Relaxed structures: Ge/Ge0.875Sn0.125 on Ge0.90625Sn0.09375(001)

Each layer is strained to the substrate's lattice, and an alloy is one quasirandom cell.

Bulk Ge0.875Sn0.125, strained in its (001) plane (28 Ge and 4 Sn atoms), relaxed in r2SCAN+rVV10:
32
Lattice="8.1077 0 0 0 8.1077 0 0 0 11.5825" pbc="T T T"
Ge 0.019 0.002 0.724
Ge 0.035 4.058 0.743
Ge 4.023 4.118 0.846
Ge 4.038 8.044 0.825
Ge 1.996 4.065 2.195
Ge 6.113 4.082 2.174
Ge 1.997 8.092 2.195
Ge 6.113 8.076 2.173
Ge 1.944 2.039 3.523
Ge 6.169 2.025 3.545
Ge 2.01 6.061 3.621
Ge 6.097 6.079 3.643
Ge 0.036 2.042 5.013
Sn 4.028 2.037 5.026
Ge 0.017 6.066 5.039
Ge 4.035 6.057 5.053
Ge 0.098 8.105 6.387
Ge 0.02 4.058 6.467
Ge 3.939 8.025 6.494
Ge 4.042 4.119 6.573
Sn 6.107 0.052 7.881
Ge 6.118 4.02 7.892
Ge 1.997 4.083 7.965
Ge 1.984 8.073 7.956
Ge 1.945 2.025 9.328
Ge 6.175 2.122 9.398
Ge 2.005 6.078 9.444
Sn 6.085 6.007 9.526
Ge 0.023 2.047 10.865
Sn 4.043 2.042 10.871
Ge 0.101 6.071 10.96
Ge 3.942 6.068 10.975

A superlattice of the two layers (91 Ge and 5 Sn atoms), relaxed in r2SCAN:
96
Lattice="8.1077 0 0 0 8.1077 0 0 0 34.1539" pbc="T T T"
Ge 8.096 0.004 0.663
Ge 4.06 4.148 0.722
Ge 8.1 4.051 0.654
Ge 4.063 8.016 0.732
Ge 2.012 4.071 2.085
Ge 6.095 4.075 2.097
Ge 2.011 8.091 2.088
Ge 6.095 8.087 2.107
Ge 2.03 2.028 3.476
Ge 6.077 2.029 3.483
Ge 2.001 6.08 3.51
Ge 6.106 6.079 3.523
Ge 0.001 2.028 4.886
Ge 4.052 2.028 4.89
Ge 0.002 6.08 4.936
Ge 4.051 6.08 4.891
Ge 0.001 0.01 6.31
Ge 4.052 0 6.297
Ge 0.001 4.044 6.311
Ge 4.052 4.054 6.298
Ge 2.029 0.004 7.708
Ge 6.078 0.003 7.706
Ge 2.029 4.05 7.707
Ge 6.078 4.05 7.706
Ge 2.029 2.027 9.111
Ge 6.078 2.027 9.113
Ge 2.027 6.08 9.107
Ge 6.081 6.08 9.108
Ge 0.001 2.027 10.513
Ge 4.052 2.027 10.512
Ge 0.001 6.079 10.513
Ge 4.053 6.079 10.512
Ge 0.002 0 11.916
Ge 4.051 0.003 11.911
Ge 4.053 4.049 11.915
Ge 0.002 4.052 11.92
Ge 2.03 0.002 13.322
Ge 6.077 0.003 13.309
Ge 2.031 4.05 13.325
Ge 6.078 4.049 13.317
Ge 2.027 2.024 14.736
Ge 6.082 2.021 14.723
Ge 2.037 6.08 14.72
Ge 6.071 6.084 14.702
Ge 4.061 2.021 16.137
Ge 8.102 2.021 16.14
Ge 4.065 6.083 16.134
Ge 8.098 6.083 16.086
Ge 4.07 4.052 17.533
Ge 8.091 4.081 17.501
Ge 8.103 8.074 17.519
Ge 4.061 8.105 17.552
Ge 2.012 4.077 18.881
Ge 2.013 8.078 18.931
Ge 6.097 4.065 18.954
Ge 6.099 8.089 18.957
Ge 1.942 2.05 20.237
Ge 6.173 2.023 20.333
Ge 2.038 6.049 20.355
Ge 6.074 6.076 20.403
Ge 0.053 2.043 21.769
Sn 4.01 2.04 21.778
Ge 0.025 6.06 21.769
Ge 4.033 6.052 21.826
Ge 0.107 8.096 23.135
Ge 0.028 4.062 23.22
Ge 4.04 4.113 23.339
Ge 3.934 8.029 23.254
Sn 6.11 0.053 24.638
Ge 6.122 4.022 24.65
Ge 1.997 4.085 24.729
Ge 1.983 8.07 24.72
Ge 1.944 2.025 26.089
Ge 6.178 2.125 26.162
Ge 2.005 6.077 26.208
Sn 6.084 6.006 26.297
Sn 4.041 2.047 27.637
Ge 0.028 2.052 27.63
Ge 0.108 6.069 27.73
Ge 3.935 6.065 27.748
Ge 0.023 0.007 29.066
Ge 0.049 4.057 29.105
Ge 4.006 4.117 29.213
Ge 4.032 8.047 29.173
Ge 6.115 4.088 30.508
Ge 6.115 8.076 30.504
Ge 1.991 4.061 30.602
Ge 1.992 8.105 30.551
Ge 1.94 2.017 31.94
Ge 6.166 2.027 31.862
Ge 2 6.094 32
Ge 6.108 6.083 31.974
Sn 4.073 2.024 33.396
Ge 8.088 2.023 33.384
Ge 4.059 6.087 33.384
Ge 8.101 6.086 33.419
